Relaxed point defects in Zn3N2 (Ia-3)

Each is one defect in a periodic cell, named by the atoms that it adds and removes. Nearby atoms may have rearranged, and its site needn't be the most stable one. Unless it was free, the lattice is the bulk crystal's, which may come from another functional.

One interstitial Cu atom (CuN32Zn48), relaxed in r2SCAN with the lattice free:
81
Lattice="-9.7558 -0.0335 -0.0281 -0.0335 -9.7506 0.0125 0.0281 -0.0126 9.8032" pbc="T T T"
N -7.332 -7.13 0.01
N -0.026 -4.869 0.032
N -2.456 -2.67 0.006
N -7.326 -2.265 -0.006
Zn -1.466 -1.186 0.928
Zn -6.385 -8.579 1.004
Zn -0.865 -8.223 0.982
Zn -3.43 -6.092 0.981
Zn -8.34 -3.669 0.998
Zn -8.775 -6.299 1.237
Zn -3.939 -3.448 1.199
Zn -5.88 -1.471 1.211
Zn -3.746 -8.82 1.356
Zn -6.076 -5.877 1.447
Zn -1.244 -3.86 1.459
Zn -8.578 -0.985 1.463
N -4.882 -7.348 2.256
N -0.027 -2.414 2.268
N -7.529 -4.91 2.427
N -2.355 -0.107 2.383
N -7.198 -9.748 2.475
N -2.65 -4.897 2.47
N -0.1 -7.324 2.591
N -4.919 -2.486 2.643
Zn -1.875 -8.232 3.295
Zn -1.129 -5.726 3.44
Zn -3.748 -1.019 3.435
Zn -8.69 -8.782 3.483
Zn -6.11 -3.93 3.46
Zn -5.901 -8.333 3.677
Zn -3.957 -6.285 3.67
Zn -8.81 -3.369 3.703
Zn -1.025 -1.333 3.678
Zn -8.246 -6.039 3.943
Zn -3.444 -3.669 3.916
Zn -6.391 -1.224 3.903
N -7.31 -7.494 4.87
N -2.424 -7.179 4.944
N -9.737 -4.888 4.871
N -4.857 -4.911 4.903
N -7.3 -2.694 4.905
N -2.44 -2.251 4.908
N -9.614 -0.194 4.896
N -4.902 -0.052 4.885
Cu -1.093 -8.559 5.45
Zn -3.54 -8.617 5.868
Zn -6.283 -6.123 5.908
Zn -1.469 -3.691 5.866
Zn -8.258 -1.251 5.926
Zn -5.837 -3.483 6.12
Zn -3.928 -1.51 6.095
Zn -8.552 -8.237 6.223
Zn -0.869 -6.206 6.174
Zn -3.647 -5.896 6.343
Zn -6.037 -8.871 6.383
Zn -8.521 -3.934 6.356
Zn -1.238 -1.141 6.409
N -4.875 -7.354 7.137
N -9.729 -2.517 7.173
N -2.214 -4.917 7.33
N -7.505 -9.767 7.369
N -7.098 -4.916 7.356
N -2.651 -0.057 7.371
N -9.72 -7.34 7.582
N -4.863 -2.487 7.555
Zn -1.193 -8.821 8.264
Zn -3.655 -3.956 8.345
Zn -8.513 -5.852 8.408
Zn -6.069 -1.027 8.365
Zn -3.888 -8.353 8.569
Zn -5.825 -6.374 8.606
Zn -0.953 -3.464 8.619
Zn -8.759 -1.519 8.596
Zn -1.431 -6.087 8.839
Zn -6.308 -3.722 8.832
Zn -3.445 -1.268 8.831
Zn -8.282 -8.595 8.863
N -2.443 -7.534 9.773
N -4.85 -4.922 9.793
N -4.888 -0.04 9.779
N 0.028 -0.029 9.766
